Relaxed point defects in HfSe3Ga2Te (P3m1)

Each is one defect in a periodic cell, named by the atoms that it adds and removes. Nearby atoms may have rearranged, and its site needn't be the most stable one. Unless it was free, the lattice is the bulk crystal's, which may come from another functional.

One Ga vacancy (Ga13Hf7Se21Te7, charge +1), relaxed in r2SCAN+rVV10:
48
Lattice="7.6826 6.6533 0 -1.9206 9.98 0 0 0 14.6274" pbc="T T T"
Hf 1.886 3.293 0.068
Hf -0.024 6.615 0.068
Hf 3.816 6.62 0.061
Hf 1.906 9.943 0.082
Hf 5.742 9.943 0.06
Hf 3.824 13.272 0.068
Hf 5.735 16.605 0.07
Se -0.035 2.187 1.582
Se 1.89 5.508 1.579
Se 5.73 5.518 1.574
Se -0.039 8.839 1.576
Se 3.819 8.834 1.584
Se 1.884 12.177 1.575
Se 5.734 12.164 1.579
Se 5.611 10.101 4.72
Se 3.767 6.639 4.794
Se -0.034 6.798 4.833
Se 1.796 10.117 4.764
Se 3.712 13.444 4.79
Se 1.713 3.337 5.07
Se 7.619 6.851 5.093
Ga 3.693 8.914 5.773
Ga 5.664 12.342 5.832
Ga 1.85 5.629 5.989
Ga 5.696 5.613 6.012
Ga 0.016 8.977 6.045
Ga 1.885 12.264 6
Ga -0.335 2.432 6.125
Ga 3.867 8.736 8.173
Ga 5.812 12.252 8.257
Ga 1.926 5.411 8.409
Ga 5.962 5.646 8.437
Ga 2.02 12.224 8.426
Ga 0.242 8.897 8.478
Te 6.326 9.622 8.66
Te 1.896 3.053 9.808
Te 0.038 6.576 9.794
Te 3.902 6.567 9.764
Te 2.276 9.967 9.802
Te -1.629 10.189 9.794
Te 3.99 13.312 9.817
Se -0.029 4.396 13.159
Se 3.821 4.396 13.177
Se 1.892 7.728 13.177
Se 5.739 7.728 13.159
Se -0.007 11.045 13.191
Se 3.825 11.053 13.178
Se 5.745 14.385 13.176

One Ga vacancy (Ga13Hf7Se21Te7, charge -1), loosely relaxed in r2SCAN+rVV10:
48
Lattice="7.6826 6.6533 0 -1.9206 9.98 0 0 0 14.6274" pbc="T T T"
Hf 1.895 3.307 0.029
Hf -0.014 6.631 0.042
Hf 3.835 6.638 0.045
Hf 7.67 6.652 0.022
Hf 1.905 9.968 0.04
Hf 5.768 9.958 0.03
Hf 3.827 13.289 0.033
Se 1.902 5.518 1.547
Se 5.756 5.536 1.543
Se -0.03 8.862 1.538
Se 3.832 8.862 1.541
Se 1.895 12.192 1.541
Se 5.743 12.176 1.544
Se -0.016 2.203 1.559
Se -0.006 6.691 4.75
Se 1.908 10.035 4.75
Se 3.835 13.349 4.7
Se 3.828 6.659 4.765
Se 5.876 9.935 5.115
Se -0.011 0.222 5.233
Se 1.759 3.244 5.212
Ga 5.731 5.524 5.942
Ga 1.914 5.608 5.943
Ga 0.049 8.872 5.945
Ga 3.804 8.892 5.888
Ga 1.987 12.233 5.924
Ga 5.741 12.261 5.888
Ga 0.052 2.207 7.138
Ga 3.783 8.828 8.311
Ga 2.06 12.191 8.34
Ga 5.744 12.321 8.32
Ga 5.732 5.459 8.375
Ga 1.929 5.63 8.366
Ga 0.104 8.831 8.373
Te 1.785 3.202 9.247
Te 5.966 9.885 9.165
Te 0.013 0.211 9.268
Te -0.015 6.65 9.792
Te 3.858 6.655 9.774
Te 1.976 10.005 9.776
Te 3.861 13.296 9.851
Se -0.01 4.414 13.122
Se 3.827 4.418 13.149
Se 5.748 7.745 13.127
Se -0.009 11.073 13.129
Se 1.912 7.745 13.165
Se 3.839 11.065 13.153
Se 5.756 14.401 13.151

One Hf vacancy (Ga14Hf6Se21Te7, charge +2), relaxed in r2SCAN+rVV10:
48
Lattice="7.6826 6.6533 0 -1.9206 9.98 0 0 0 14.6274" pbc="T T T"
Hf 3.691 13.391 0.039
Hf 3.711 6.602 0.187
Se 7.315 8.435 0.874
Se -0.165 8.871 1.279
Se 1.701 5.388 1.418
Se 1.637 12.172 1.39
Se 3.631 8.945 1.483
Se 5.65 12.212 1.513
Se 5.451 5.393 1.647
Se 2.015 3.334 4.842
Se 0.088 6.653 4.826
Se 3.926 6.652 4.811
Se -1.835 9.989 4.812
Se 2.01 9.997 4.839
Se 5.859 9.992 4.824
Se 3.932 13.306 4.825
Ga 0.099 2.216 5.935
Ga 5.857 5.542 5.916
Ga 2.02 5.554 5.933
Ga 0.092 8.876 5.913
Ga 3.949 8.861 5.909
Ga 2.031 12.212 5.94
Ga 5.859 12.201 5.939
Ga 3.954 8.902 8.348
Ga 0.117 2.23 8.372
Ga 5.86 5.55 8.359
Ga 2.039 5.597 8.385
Ga 0.095 8.896 8.356
Ga 2.024 12.248 8.397
Ga 5.869 12.224 8.387
Te 2.028 3.32 9.802
Te 0.112 6.652 9.794
Te 3.976 6.652 9.795
Te -1.81 9.959 9.782
Te 2.033 9.971 9.759
Te 5.879 9.961 9.781
Te 3.979 13.31 9.832
Se 0.079 11.155 12.806
Se -0.201 4.463 12.967
Se 1.907 7.682 13.047
Se 3.708 11.144 12.975
Se 3.781 4.537 13.051
Se 5.601 14.416 13.132
Se 6.06 7.731 13.564
Hf 1.777 3.257 14.327
Hf -0.123 6.706 14.525
Hf 1.706 9.972 14.482
Hf 5.47 10.156 14.576

One Hf vacancy (Ga14Hf6Se21Te7, charge -2), relaxed in r2SCAN+rVV10:
48
Lattice="7.6826 6.6533 0 -1.9206 9.98 0 0 0 14.6274" pbc="T T T"
Se -0.042 2.24 1.43
Se 5.624 5.42 1.423
Se 1.876 5.495 1.389
Se 0.062 8.744 1.403
Se 3.805 8.809 1.436
Se 1.881 12.116 1.403
Se 5.705 12.14 1.438
Se 0.023 0.037 4.823
Se 1.944 3.362 4.826
Se 0.02 6.695 4.83
Se 3.869 6.69 4.822
Se 1.945 10.029 4.829
Se 5.789 10.02 4.816
Se 3.862 13.347 4.816
Ga 0.031 2.251 5.96
Ga 1.954 5.585 5.956
Ga 5.793 5.576 5.961
Ga 0.034 8.915 5.964
Ga 3.881 8.913 5.957
Ga 1.959 12.242 5.965
Ga 5.793 12.231 5.957
Ga 0.03 2.251 8.398
Ga 1.956 5.579 8.394
Ga 5.793 5.579 8.399
Ga 0.017 8.911 8.403
Ga 3.881 8.919 8.394
Ga 1.956 12.241 8.405
Ga 5.793 12.231 8.393
Te 0.015 0.046 9.787
Te 1.942 3.361 9.775
Te 0.018 6.686 9.77
Te 3.864 6.697 9.767
Te 1.934 10.017 9.768
Te 5.792 10.02 9.776
Te 3.869 13.35 9.783
Se -0.021 4.36 13.005
Se 3.809 4.389 13.029
Se 1.859 7.69 12.991
Se 5.633 7.768 13.016
Se 3.834 11.017 13.039
Se 0.048 11.085 13.005
Se 5.728 14.278 13.014
Hf 3.897 6.591 14.542
Hf -0.062 6.66 14.541
Hf 1.794 9.937 14.501
Hf 3.865 13.296 14.534
Hf 1.809 3.213 14.564
Hf 5.746 9.843 14.553

One Hf vacancy (Ga14Hf6Se21Te7, charge -4), loosely relaxed in r2SCAN+rVV10:
48
Lattice="7.6826 6.6533 0 -1.9206 9.98 0 0 0 14.6274" pbc="T T T"
Se 1.872 5.499 1.388
Se 0.104 8.756 1.444
Se 3.816 8.82 1.413
Se 1.865 12.137 1.406
Se 5.715 12.173 1.412
Se -0.045 2.283 1.454
Se 5.592 5.396 1.471
Se 0.018 0.031 4.808
Se 1.936 3.355 4.822
Se 0.011 6.69 4.823
Se 3.868 6.686 4.808
Se 1.941 10.003 4.83
Se 5.781 10.012 4.828
Se 3.854 13.339 4.829
Ga 0.026 2.24 5.971
Ga 1.952 5.583 5.954
Ga 5.791 5.578 5.97
Ga 0.021 8.908 5.974
Ga 3.875 8.891 5.976
Ga 1.946 12.223 5.973
Ga 5.788 12.229 5.975
Ga 0.027 2.238 8.41
Ga 1.953 5.579 8.383
Ga 5.795 5.573 8.409
Ga 0.023 8.913 8.413
Ga 3.872 8.895 8.408
Ga 1.958 12.227 8.405
Ga 5.793 12.224 8.406
Te 0.016 0.031 9.816
Te 1.943 3.362 9.775
Te 0.022 6.683 9.78
Te 3.857 6.676 9.789
Te 1.941 10.014 9.795
Te 5.783 10.01 9.795
Te 3.864 13.338 9.796
Se 0.112 11.14 12.935
Se 5.744 14.222 12.941
Se -0.028 4.358 12.997
Se 3.825 4.4 13.002
Se 1.875 7.713 12.994
Se 5.576 7.792 12.954
Se 3.825 11.033 13.025
Hf -0.036 6.71 14.545
Hf 5.747 9.831 14.528
Hf 1.776 9.976 14.505
Hf 3.903 13.33 14.498
Hf 1.786 3.21 14.56
Hf 3.927 6.559 14.557

One Hf vacancy (Ga14Hf6Se21Te7, charge -1, atomic moments summing to 0.6 μB), loosely relaxed in r2SCAN+rVV10:
48
Lattice="7.6826 6.6533 0 -1.9206 9.98 0 0 0 14.6274" pbc="T T T"
Se -0.043 2.228 1.424
Se 1.882 5.492 1.44
Se 0.032 8.789 1.417
Se 5.633 5.431 1.462
Se 3.813 8.823 1.453
Se 1.881 12.145 1.478
Se 5.717 12.132 1.482
Se 0.019 0.034 4.802
Se 1.94 3.357 4.804
Se 0.019 6.693 4.804
Se 3.863 6.693 4.801
Se 1.946 10.02 4.807
Se 5.791 10.017 4.789
Se 3.863 13.342 4.8
Ga 0.027 2.246 5.933
Ga 1.949 5.581 5.925
Ga 5.786 5.575 5.931
Ga 0.031 8.911 5.934
Ga 3.885 8.915 5.931
Ga 1.956 12.235 5.932
Ga 5.797 12.226 5.928
Ga 0.024 2.244 8.373
Ga 1.95 5.576 8.366
Ga 5.794 5.566 8.37
Ga 0.021 8.908 8.373
Ga 3.877 8.915 8.372
Ga 1.96 12.24 8.375
Ga 5.793 12.224 8.368
Te 0.014 0.031 9.75
Te 1.942 3.355 9.739
Te 0.012 6.686 9.737
Te 3.865 6.684 9.729
Te 1.93 10.023 9.737
Te 5.785 10.015 9.751
Te 3.872 13.342 9.753
Se -0.022 4.375 13.038
Se 3.815 4.369 13.049
Se 1.867 7.699 13.07
Se 5.645 7.745 13.052
Se 3.814 11.047 13.061
Se 0.046 11.084 13.055
Se 5.726 14.301 13.08
Hf 5.738 9.85 14.535
Hf 1.83 3.223 14.597
Hf 3.888 6.586 14.552
Hf -0.054 6.658 14.61
Hf 1.829 9.939 14.592
Hf 3.859 13.3 14.589

One Se vacancy (Ga14Hf7Se20Te7, charge +2), loosely relaxed in r2SCAN+rVV10:
48
Lattice="7.6826 6.6533 0 -1.9206 9.98 0 0 0 14.6274" pbc="T T T"
Se -0.034 2.188 1.479
Se 1.891 5.525 1.484
Se 5.725 5.534 1.467
Se -0.047 8.856 1.467
Se 3.815 8.852 1.479
Se 1.875 12.178 1.464
Se 5.728 12.183 1.472
Se 1.934 3.32 4.723
Se 0.002 6.68 4.714
Se 3.866 6.661 4.723
Se 1.991 9.991 4.729
Se 5.808 10.025 4.728
Se 3.819 13.308 4.73
Ga 1.935 5.556 5.879
Ga 3.941 8.878 5.92
Ga 1.914 12.167 5.934
Ga 5.758 12.272 5.922
Ga 5.394 5.325 6.05
Ga 0.439 8.67 6.036
Ga 0.026 2.694 6.057
Ga 1.956 5.557 8.329
Ga 3.897 8.88 8.35
Ga 0.031 2.256 8.44
Ga 5.774 5.56 8.431
Ga 0.042 8.88 8.42
Ga 1.947 12.198 8.364
Ga 5.778 12.217 8.351
Te 1.963 3.362 9.726
Te 0.021 6.644 9.703
Te 3.84 6.683 9.722
Te -1.901 9.996 9.689
Te 1.967 9.986 9.718
Te 5.77 10.011 9.735
Te 3.859 13.316 9.726
Se -0.033 4.413 13.054
Se 3.812 4.412 13.073
Se 1.89 7.74 13.053
Se 5.728 7.74 13.057
Se -0.017 11.068 13.065
Se 3.819 11.065 13.072
Se 5.747 14.385 13.064
Hf 1.879 3.314 14.588
Hf -0.017 6.627 14.586
Hf 3.804 6.637 14.585
Hf 7.651 6.636 14.574
Hf 1.896 9.95 14.588
Hf 5.741 9.956 14.59
Hf 3.815 13.289 14.587

One interstitial Ga atom (Ga15Hf7Se21Te7, charge +1), relaxed in r2SCAN+rVV10:
50
Lattice="7.6826 6.6533 0 -1.9206 9.98 0 0 0 14.6274" pbc="T T T"
Se -0.006 2.197 1.407
Se 1.911 5.511 1.445
Se 5.775 5.545 1.441
Se -0.013 8.877 1.393
Se 3.8 8.872 1.436
Se 1.89 12.169 1.405
Se 5.748 12.185 1.461
Ga -0.009 11.058 3.15
Se -0.009 6.685 4.787
Se 3.838 6.666 4.777
Se 5.786 9.997 4.787
Se 3.844 13.314 4.783
Se 1.929 3.375 4.882
Se 7.646 6.666 4.908
Se 1.962 9.977 4.909
Ga 5.771 12.216 5.928
Ga -0.014 2.269 5.993
Ga 5.683 5.512 5.968
Ga 1.923 5.644 5.957
Ga 0.001 8.846 5.993
Ga 3.95 8.842 5.969
Ga 1.974 12.236 5.986
Ga 0.01 2.237 8.405
Ga 5.747 5.539 8.391
Ga 1.937 5.57 8.38
Ga 0.001 8.86 8.402
Ga 3.891 8.863 8.391
Ga 1.949 12.214 8.398
Ga 5.774 12.2 8.356
Te 1.93 3.347 9.725
Te -0.006 6.645 9.736
Te 7.671 6.659 9.722
Te 1.934 9.978 9.703
Te 5.77 10.006 9.75
Te 3.865 13.31 9.742
Te 3.84 6.661 9.758
Se -0.025 4.412 13.031
Se 3.861 4.426 13.048
Se 1.912 7.712 13.035
Se 5.733 7.767 13.032
Se -0.006 11.077 12.995
Se 3.853 11.092 13.029
Se 5.772 14.375 13.037
Hf 1.921 3.333 14.493
Hf 7.653 6.644 14.476
Hf 1.917 9.95 14.466
Hf 0.006 6.584 14.554
Hf 3.839 6.639 14.579
Hf 5.705 9.979 14.566
Hf 3.868 13.319 14.565

One interstitial Ga atom (Ga15Hf7Se21Te7, charge +3), loosely relaxed in r2SCAN+rVV10:
50
Lattice="7.6826 6.6533 0 -1.9206 9.98 0 0 0 14.6274" pbc="T T T"
Hf -0.039 6.675 0.029
Hf 5.815 9.96 0.037
Hf 3.793 13.225 0.031
Hf 1.912 3.45 0.132
Hf 7.546 6.554 0.117
Hf 2.039 9.886 0.135
Se 0.011 2.185 1.538
Se -0.027 8.869 1.534
Se 5.749 12.179 1.524
Se 5.685 5.497 1.553
Se 1.907 5.591 1.566
Se 3.889 8.807 1.568
Se 1.884 12.158 1.55
Se -0.007 6.643 4.714
Se 7.674 6.675 4.749
Se 5.746 10.021 4.716
Se 3.875 13.329 4.716
Se 1.921 3.356 4.755
Se 3.849 6.664 4.76
Se 1.925 9.988 4.76
Ga -0.02 2.255 5.811
Ga 5.789 5.55 5.828
Ga 1.919 5.562 5.824
Ga -0.003 8.85 5.804
Ga 3.859 8.897 5.819
Ga 1.96 12.233 5.801
Ga 5.775 12.214 5.875
Ga -0.066 2.283 8.228
Ga -0.033 8.781 8.218
Ga 2.007 12.247 8.212
Ga 5.587 5.403 8.277
Ga 1.906 5.842 8.267
Ga 4.105 8.776 8.255
Ga 5.77 12.208 8.317
Te 1.935 9.963 9.516
Te 1.93 3.356 9.573
Te 7.662 6.677 9.591
Te -0.032 6.673 9.773
Te 3.856 6.672 9.771
Te 5.788 10.016 9.76
Te 3.841 13.278 9.764
Ga 0.04 11.098 10.95
Se 0.021 4.414 13.143
Se 3.807 4.389 13.125
Se 5.779 7.719 13.127
Se 1.916 7.777 13.13
Se 3.831 11.028 13.149
Se 5.728 14.398 13.148
Se 0.009 11.061 13.286
Hf 3.828 6.631 14.593

One interstitial Hf atom (Ga14Hf8Se21Te7, charge +2), loosely relaxed in r2SCAN+rVV10:
50
Lattice="7.6826 6.6533 0 -1.9206 9.98 0 0 0 14.6274" pbc="T T T"
Hf 3.836 6.83 -0.001
Hf 3.894 13.331 0.04
Hf 1.84 3.399 0.058
Se 5.73 5.548 1.443
Se 1.912 12.183 1.431
Se -0.01 2.176 1.466
Se 1.935 5.574 1.467
Se -0.002 8.861 1.454
Se 3.816 8.894 1.477
Se 5.753 12.166 1.457
Se 1.901 3.331 4.794
Se 0.003 6.635 4.826
Se 3.845 6.647 4.824
Se 1.928 9.944 4.788
Se 5.769 9.967 4.821
Se 3.875 13.32 4.78
Se 5.76 16.62 4.814
Ga 1.942 12.191 5.794
Ga 0.015 2.201 5.928
Ga 1.937 5.532 5.931
Ga 5.77 5.535 5.931
Ga 0.01 8.861 5.913
Ga 3.854 8.864 5.929
Ga 5.766 12.186 5.926
Ga 1.945 12.193 8.21
Ga -0.082 8.825 8.347
Ga -0.021 2.128 8.367
Ga 1.964 5.626 8.361
Ga 5.722 5.605 8.371
Ga 3.958 8.849 8.368
Ga 5.845 12.123 8.36
Te 1.946 3.311 9.664
Te 1.922 9.975 9.657
Te 3.837 13.271 9.684
Te 0.011 6.645 9.759
Te 3.837 6.673 9.803
Te 5.806 9.965 9.79
Te 5.742 16.595 9.784
Hf 1.914 12.137 11.705
Se 3.833 4.383 12.986
Se 1.93 7.778 13.028
Se 5.725 7.772 13.046
Se -0.098 11.121 12.969
Se 3.917 11.119 12.981
Se 5.759 14.409 13.044
Se 0.035 4.433 13.054
Hf 1.879 10.038 14.496
Hf 0.007 6.691 14.562
Hf 5.809 9.969 14.57
Hf 5.755 16.589 14.577

One interstitial Hf atom (Ga14Hf8Se21Te7, charge +4), relaxed in r2SCAN+rVV10:
50
Lattice="7.6826 6.6533 0 -1.9206 9.98 0 0 0 14.6274" pbc="T T T"
Hf 0.012 6.528 0.035
Hf 3.84 6.644 0.042
Hf 5.631 10.008 0.022
Hf 3.924 13.386 0.03
Se 1.913 5.5 1.534
Se 5.784 5.564 1.542
Se 3.791 8.881 1.534
Se 0.037 2.185 1.595
Se -0.01 8.91 1.596
Se 1.877 12.157 1.593
Se 5.743 12.184 1.56
Hf -0.004 11.088 3.184
Se 3.844 6.656 4.637
Se -0.017 6.679 4.671
Se 5.789 9.999 4.672
Se 3.842 13.283 4.668
Se 0.037 0.037 4.763
Se 1.928 3.282 4.752
Se 1.876 10.005 4.765
Ga 5.622 5.441 5.867
Ga 1.911 5.74 5.874
Ga 4.008 8.805 5.859
Ga 2.008 12.238 5.95
Ga 5.775 12.208 5.858
Ga -0.055 2.281 5.951
Ga -0.005 8.795 5.955
Ga 1.931 5.535 8.303
Ga 5.792 5.554 8.295
Ga 3.839 8.889 8.288
Ga 5.779 12.208 8.281
Ga 0.016 2.226 8.373
Ga 0.006 8.869 8.378
Ga 1.942 12.204 8.374
Te 3.849 6.666 9.605
Te 5.743 10 9.638
Te 3.87 13.331 9.649
Te 1.929 3.351 9.672
Te 0.005 6.635 9.657
Te 7.672 6.658 9.673
Te 1.936 9.979 9.666
Se 3.877 4.403 13.147
Se 1.885 7.718 13.145
Se 5.755 7.786 13.145
Se -0.011 11.08 13.094
Se 3.82 11.113 13.145
Se 5.801 14.396 13.15
Se -0.026 4.389 13.159
Hf 1.909 9.931 14.546
Hf 1.95 3.341 14.565
Hf 7.644 6.659 14.563

One interstitial Hf atom (Ga14Hf8Se21Te7, charge +3, atomic moments summing to 0.6 μB), loosely relaxed in r2SCAN+rVV10:
50
Lattice="7.6826 6.6533 0 -1.9206 9.98 0 0 0 14.6274" pbc="T T T"
Hf 3.888 13.311 0.044
Hf 1.864 3.396 0.065
Se 5.717 5.551 1.444
Se -0.002 2.175 1.471
Se 1.938 5.577 1.477
Se -0.022 8.874 1.461
Se 3.84 8.913 1.474
Se 1.911 12.189 1.454
Se 5.751 12.162 1.471
Se 1.905 3.331 4.801
Se 0 6.64 4.815
Se 3.843 6.653 4.811
Se 1.931 9.944 4.789
Se 5.77 9.966 4.813
Se 3.869 13.322 4.789
Se 5.761 16.626 4.802
Ga 1.941 12.188 5.793
Ga 0.014 2.201 5.918
Ga 1.934 5.54 5.916
Ga 5.769 5.547 5.919
Ga 0.007 8.864 5.902
Ga 3.859 8.865 5.923
Ga 5.766 12.184 5.913
Ga 1.953 12.183 8.216
Ga 1.961 5.65 8.346
Ga -0.093 8.821 8.336
Ga 5.859 12.112 8.345
Ga -0.033 2.111 8.357
Ga 5.723 5.629 8.357
Ga 3.961 8.854 8.364
Te 1.935 3.323 9.648
Te 1.915 9.963 9.677
Te 3.856 13.288 9.675
Te 0.006 6.646 9.758
Te 3.836 6.675 9.8
Te 5.81 9.967 9.791
Te 5.746 16.59 9.79
Hf 1.918 12.18 11.603
Se 3.836 4.392 13.001
Se 1.915 7.785 13.05
Se -0.027 11.119 12.983
Se 3.854 11.111 12.983
Se 0.033 4.43 13.052
Se 5.745 7.771 13.056
Se 5.75 14.401 13.057
Hf -0.005 6.666 14.571
Hf 3.819 6.813 14.617
Hf 1.88 9.981 14.6
Hf 5.857 9.966 14.585
Hf 5.708 16.57 14.583

One interstitial Te atom (Ga14Hf7Se21Te8, charge +2), loosely relaxed in r2SCAN+rVV10:
50
Lattice="7.6826 6.6533 0 -1.9206 9.98 0 0 0 14.6274" pbc="T T T"
Hf 1.896 3.324 0.038
Hf 3.74 6.64 0.029
Hf 7.569 6.689 0.021
Hf -0.042 6.572 0.05
Hf 1.949 10.024 0.103
Hf 5.708 9.981 0.126
Hf 3.794 13.337 0.051
Se 5.674 5.562 1.535
Se -0.036 2.229 1.556
Se 1.87 5.532 1.573
Se 3.787 8.843 1.603
Se -0.076 8.87 1.623
Se 1.865 12.224 1.582
Se 5.704 12.224 1.572
Ga -0.286 8.82 4.208
Se 7.273 6.859 4.348
Se -0.094 6.428 4.51
Se 1.844 10.027 4.734
Se 3.779 13.318 4.706
Se 1.897 3.401 4.782
Se 3.701 6.711 4.776
Se 5.585 10.056 4.811
Ga 5.675 5.565 5.75
Ga -0.073 2.267 5.753
Ga 1.823 5.633 5.925
Ga 1.883 12.265 5.917
Ga 5.695 12.291 5.89
Ga 3.745 8.869 5.96
Te -0.106 9.59 7.055
Ga 0.02 2.332 8.166
Ga 5.712 5.508 8.17
Ga 5.822 12.313 8.33
Ga 1.917 5.543 8.367
Ga 3.79 8.928 8.406
Ga 1.994 12.099 8.358
Ga 0.466 8.71 9.362
Te -1.901 9.993 9.45
Te 1.954 3.262 9.625
Te 5.813 10.003 9.615
Te 3.885 6.653 9.67
Te 3.876 13.386 9.675
Te 0.031 6.369 10.047
Te 2.271 10.195 10.205
Se 3.796 4.431 13.125
Se -0.064 4.406 13.184
Se 1.831 7.803 13.191
Se 5.692 7.78 13.167
Se -0.026 11.05 13.207
Se 3.823 11.095 13.219
Se 5.744 14.423 13.185

One interstitial Te atom (Ga14Hf7Se21Te8, charge +4), loosely relaxed in r2SCAN+rVV10:
50
Lattice="7.6826 6.6533 0 -1.9206 9.98 0 0 0 14.6274" pbc="T T T"
Hf -0.016 6.637 0.04
Hf 7.553 6.559 0.064
Hf 3.789 6.786 0.079
Hf 5.886 9.941 0.071
Hf 1.913 3.365 0.224
Hf 1.868 9.956 0.185
Hf 3.853 13.262 0.195
Se -0.018 2.154 1.591
Se 1.926 5.602 1.598
Se 5.687 5.557 1.572
Se -0.088 8.862 1.562
Se 3.864 8.901 1.581
Se 5.778 12.147 1.584
Se 1.9 12.184 1.671
Se 1.873 3.372 4.719
Se 0.024 6.668 4.736
Se 3.871 6.664 4.743
Se 1.939 9.903 4.683
Se -1.919 9.971 4.724
Se 5.768 9.969 4.741
Se 3.913 13.354 4.699
Ga 1.945 12.187 5.581
Ga 0.014 2.197 5.83
Ga 1.956 5.573 5.834
Ga 0.009 8.884 5.818
Ga 3.864 8.872 5.847
Ga 5.796 12.194 5.801
Ga 5.781 5.558 5.852
Ga 1.946 12.148 7.957
Ga 5.944 12.087 8.245
Ga -0.087 2.057 8.279
Ga 5.739 5.728 8.307
Ga 1.979 5.767 8.27
Ga -0.169 8.806 8.266
Ga 4.023 8.843 8.3
Te 1.947 3.334 9.401
Te 3.85 13.278 9.404
Te 1.914 9.969 9.495
Te 0.011 6.661 9.738
Te 3.849 6.689 9.802
Te 5.83 9.987 9.756
Te 5.759 16.603 9.811
Te 1.906 12.22 11.35
Se 5.746 7.758 13.147
Se 0.044 4.402 13.175
Se 3.825 4.395 13.233
Se 1.896 7.804 13.172
Se 0.023 11.117 13.216
Se 3.803 11.083 13.202
Se 5.705 14.368 13.179

One interstitial Te atom (Ga14Hf7Se21Te8, charge -2), loosely relaxed in r2SCAN+rVV10:
50
Lattice="7.6826 6.6533 0 -1.9206 9.98 0 0 0 14.6274" pbc="T T T"
Hf -0.033 6.641 0.111
Hf 3.794 6.756 0.445
Hf 5.829 9.935 0.447
Hf 5.68 16.553 0.494
Se 1.917 12.223 1.431
Se 1.821 5.444 1.603
Se 0.112 8.863 1.628
Se 5.678 12.321 1.596
Se 0.209 2.25 1.721
Se 5.614 5.372 1.719
Se 3.7 9.083 1.699
Se 0.006 6.642 4.706
Se 3.846 6.651 4.727
Se -1.913 9.96 4.726
Se 5.779 9.973 4.711
Se 1.949 3.325 4.77
Se 1.914 9.986 4.775
Se 3.855 13.281 4.773
Ga 0.013 2.201 5.836
Ga 3.872 8.869 5.844
Ga 5.772 5.545 5.852
Ga 1.931 5.563 5.854
Ga 0.002 8.84 5.859
Ga 1.943 12.196 5.907
Ga 5.808 12.175 5.858
Ga -0.014 2.191 8.253
Ga 1.938 5.585 8.274
Ga 5.782 5.563 8.272
Ga -0.016 8.827 8.28
Ga 3.892 8.844 8.262
Ga 1.946 12.189 8.313
Ga 5.823 12.157 8.281
Te 1.889 3.342 9.584
Te 1.929 9.925 9.599
Te 3.898 13.312 9.61
Te 0.009 6.638 9.695
Te 3.859 6.649 9.672
Te -1.916 9.979 9.667
Te 5.772 9.952 9.675
Te 1.878 12.214 12.379
Se 0.002 4.457 13.194
Se 3.876 5.022 13.244
Se 1.896 7.78 13.229
Se 4.312 10.818 13.236
Se 5.765 14.446 13.246
Se -0.54 10.854 13.272
Se 5.748 7.772 13.546
Hf 2.027 3.294 14.368
Hf 1.888 10.113 14.378
Hf 3.723 13.228 14.353

One interstitial Te atom (Ga14Hf7Se21Te8, charge -1, atomic moments summing to 0.7 μB), loosely relaxed in r2SCAN+rVV10:
50
Lattice="7.6826 6.6533 0 -1.9206 9.98 0 0 0 14.6274" pbc="T T T"
Hf -0.016 6.648 0.128
Hf 3.778 6.791 0.418
Hf 5.859 9.945 0.371
Hf 5.65 16.535 0.487
Se 1.918 12.203 1.475
Se 1.856 5.443 1.604
Se 0.116 8.865 1.617
Se 5.698 12.292 1.584
Se 0.198 2.245 1.684
Se 5.63 5.386 1.724
Se 3.749 9.058 1.686
Se -0.003 6.648 4.713
Se 3.858 6.658 4.732
Se -1.915 9.956 4.727
Se 5.768 9.981 4.718
Se 1.942 3.328 4.772
Se 1.918 9.976 4.769
Se 3.857 13.284 4.77
Ga 0.001 2.199 5.825
Ga 1.931 5.574 5.84
Ga 5.776 5.54 5.862
Ga 0.004 8.846 5.863
Ga 3.87 8.87 5.858
Ga 1.944 12.189 5.886
Ga 5.801 12.18 5.87
Ga -0.046 2.175 8.238
Ga 1.923 5.619 8.254
Ga 5.774 5.564 8.286
Ga -0.025 8.84 8.286
Ga 3.89 8.852 8.28
Ga 1.947 12.189 8.29
Ga 5.818 12.156 8.295
Te 1.869 3.353 9.513
Te 1.921 9.939 9.602
Te 3.882 13.308 9.619
Te 3.844 6.648 9.674
Te 0.002 6.652 9.696
Te 7.679 6.657 9.675
Te 5.772 9.954 9.686
Te 1.675 12.303 12.374
Se 0.018 4.441 13.192
Se 3.994 4.971 13.231
Se 1.949 7.766 13.244
Se 4.26 10.863 13.205
Se -0.456 10.782 13.255
Se 5.772 14.428 13.281
Se 5.781 7.748 13.51
Hf 2.01 3.307 14.437
Hf 1.893 10.109 14.435
Hf 3.735 13.21 14.432

One interstitial Se atom (Ga14Hf7Se22Te7, charge +2), loosely relaxed in r2SCAN+rVV10:
50
Lattice="7.6826 6.6533 0 -1.9206 9.98 0 0 0 14.6274" pbc="T T T"
Hf 1.896 3.259 0.004
Hf -0.03 6.562 0.039
Hf 1.912 9.887 0.03
Hf 5.76 9.889 0.022
Hf 3.856 13.245 0.02
Se -0.013 2.129 1.511
Se 1.908 5.469 1.518
Se 5.75 5.472 1.527
Se -0.035 8.795 1.519
Se 3.844 8.766 1.49
Se 1.903 12.132 1.499
Se 5.741 12.118 1.551
Se 2.102 9.886 4.182
Se 1.765 3.447 4.519
Se 3.835 6.723 4.743
Se 7.603 6.777 4.701
Se 5.705 10.033 4.736
Se 3.801 13.382 4.683
Se 0.007 6.731 4.876
Ga 1.792 12.108 5.133
Ga 0.106 9.11 5.304
Ga 5.678 12.226 5.836
Ga -0.014 2.341 5.878
Ga 1.996 5.533 5.856
Ga 5.721 5.596 5.858
Ga 3.763 8.966 5.866
Se 0.836 10.984 7.164
Ga 5.649 12.248 8.224
Ga 0.011 2.348 8.312
Ga 2.017 5.469 8.272
Ga 5.777 5.61 8.26
Ga 3.687 8.999 8.349
Ga 0.172 9.175 8.971
Ga 1.783 12.07 9.214
Te -0.005 6.692 9.425
Te 3.843 6.701 9.618
Te 5.692 10.085 9.628
Te 3.864 13.432 9.702
Te 7.565 6.804 9.757
Te 1.72 3.484 9.966
Te 2.155 9.853 10.413
Se 3.839 4.341 13.113
Se -0.024 4.36 13.134
Se 5.76 7.682 13.101
Se -0.007 11.003 13.129
Se 5.76 14.325 13.105
Se 1.895 7.648 13.155
Se 3.853 11.023 13.166
Hf 3.84 6.555 14.612
Hf 5.736 16.545 14.62
